Relaxed crystal structures

RbLaPdO3 (C2/m), relaxed in r2SCAN:
{"group": "C2/m", "cell": {"a": 13.51, "b": 3.997, "c": 7.803, "beta": 105.19}, "sites": [["Rb", "4i", 0.1399, 0, 0.0625], ["La", "4i", 0.1501, 0, 0.5797], ["Pd", "4i", 0.4921, 0, 0.7149], ["O", "4i", 0.0076, 0, 0.314], ["O", "4i", 0.3333, 0, 0.6296], ["O", "4i", 0.3519, 0, 0.2275]]}

TlLaTeO6 (P312), relaxed in r2SCAN:
{"group": "P312", "cell": {"a": 5.516, "c": 5.092}, "sites": [["La", "1a", 0, 0, 0], ["Tl", "1d", "1/3", "2/3", 0.5], ["Te", "1f", "2/3", "1/3", 0.5], ["O", "6l", 0.3811, 0.043, 0.2821]]}

KLaCd2O4 (P-3m1), relaxed in r2SCAN:
{"group": "P-3m1", "cell": {"a": 3.664, "c": 11.961}, "sites": [["La", "1a", 0, 0, 0], ["K", "1b", 0, 0, 0.5], ["Cd", "2d", "1/3", "2/3", 0.2784], ["O", "2d", "1/3", "2/3", 0.0962], ["O", "2d", "2/3", "1/3", 0.3456]]}

KLaCdO3 (R3m), relaxed in r2SCAN:
{"group": "R3m", "cell": {"a": 3.683, "c": 27.272}, "sites": [["La", "3a", 0, 0, 0], ["K", "3a", 0, 0, 0.2181], ["Cd", "3a", 0, 0, 0.4549], ["O", "3a", 0, 0, 0.3754], ["O", "3a", 0, 0, 0.8181], ["O", "3a", 0, 0, 0.6224]]}

KLaZn2O4 (P-3m1), relaxed in r2SCAN:
{"group": "P-3m1", "cell": {"a": 3.502, "c": 11.462}, "sites": [["La", "1a", 0, 0, 0], ["K", "1b", 0, 0, 0.5], ["Zn", "2d", "1/3", "2/3", 0.2776], ["O", "2d", "1/3", "2/3", 0.1085], ["O", "2d", "2/3", "1/3", 0.3328]]}

LaCd2SbO6 (R3), relaxed in r2SCAN:
{"group": "R3", "cell": {"a": 5.789, "c": 13.961}, "sites": [["La", "3a", 0, 0, 0.213], ["Cd", "3a", 0, 0, -0.0419], ["Cd", "3a", 0, 0, 0.6901], ["Sb", "3a", 0, 0, 0.4589], ["O", "9b", 0.0683, 0.366, 0.0455], ["O", "9b", 0.9153, 0.6285, 0.8773]]}

LaCd2SbO6 (R3), relaxed in r2SCAN:
{"group": "R3", "cell": {"a": 5.701, "c": 15.038}, "sites": [["La", "3a", 0, 0, 0.987], ["Cd", "3a", 0, 0, 0.2067], ["Cd", "3a", 0, 0, 0.716], ["Sb", "3a", 0, 0, 0.4988], ["O", "9b", 0.0504, 0.3522, 0.097], ["O", "9b", 0.9382, 0.6069, 0.9173]]}

NaLaCdO3 (Imm2), relaxed in r2SCAN:
{"group": "Imm2", "cell": {"a": 3.542, "b": 4.816, "c": 10.273}, "sites": [["La", "2a", 0, 0, 0], ["Cd", "2a", 0, 0, 0.3251], ["Na", "2a", 0, 0, 0.6735], ["O", "2b", 0, 0.5, 0.9809], ["O", "2b", 0, 0.5, 0.3397], ["O", "2b", 0, 0.5, 0.6657]]}

NaLaCd2O4 (C2/c), relaxed in r2SCAN:
{"group": "C2/c", "cell": {"a": 6.789, "b": 13.508, "c": 6.054, "beta": 125.09}, "sites": [["La", "4e", 0, 0.0697, 0.25], ["Na", "4e", 0, 0.5678, 0.25], ["Cd", "4e", 0, 0.3184, 0.25], ["Cd", "4e", 0, 0.8066, 0.25], ["O", "8f", 0.237, 0.0651, 0.738], ["O", "8f", 0.2515, 0.1954, 0.2567]]}

LaCd2SbO6 (R3), relaxed in PBE0:
{"group": "R3", "cell": {"a": 5.777, "c": 14.023}, "sites": [["La", "3a", 0, 0, 0.213], ["Cd", "3a", 0, 0, 0.9531], ["Cd", "3a", 0, 0, 0.6845], ["Sb", "3a", 0, 0, 0.4529], ["O", "9b", 0.0699, 0.3719, 0.0373], ["O", "9b", 0.9163, 0.6294, 0.8694]]}
